Relaxed structures: Pm-3m FeCo(110) on Fm-3m CaF2(110)

2 cells of FeCo(110) on 1 of CaF2(110), with [1-10] along [1-10]; the film is strained by −4.0% and −4.0% in the plane and +4.5% along its normal. The learned potential PET-MAD placed the film on the substrate, for up to three pairs of terminations. DFT then relaxed up to 6 Å on each side of the interface, with the rest of the substrate held and the rest of the film rigid, and the same atoms of each slab alone.

The strained slab of Pm-3m FeCo(110) alone (12 Co and 12 Fe atoms), relaxed in r2SCAN+rVV10:
24
Lattice="3.8374 0 0 0 5.4269 0 0 0 24" pbc="T T F"
Fe 1.917 1.397 6.86
Fe 1.917 4.111 6.86
Co 3.836 0.041 7.023
Co 3.836 2.754 7.023
Fe 3.836 1.397 8.948
Fe 3.836 4.111 8.948
Co 1.917 0.041 8.957
Co 1.917 2.754 8.957
Co 3.836 0.041 11.004
Fe 1.917 1.397 11
Co 3.836 2.754 11.004
Fe 1.917 4.111 11
Co 1.917 0.041 13.044
Fe 3.836 1.397 13.044
Co 1.917 2.754 13.044
Fe 3.836 4.111 13.044
Co 3.836 0.041 15.133
Fe 1.917 1.397 15.133
Co 3.836 2.754 15.133
Fe 1.917 4.111 15.133
Co 1.917 0.041 17.222
Fe 3.836 1.397 17.222
Co 1.917 2.754 17.222
Fe 3.836 4.111 17.222
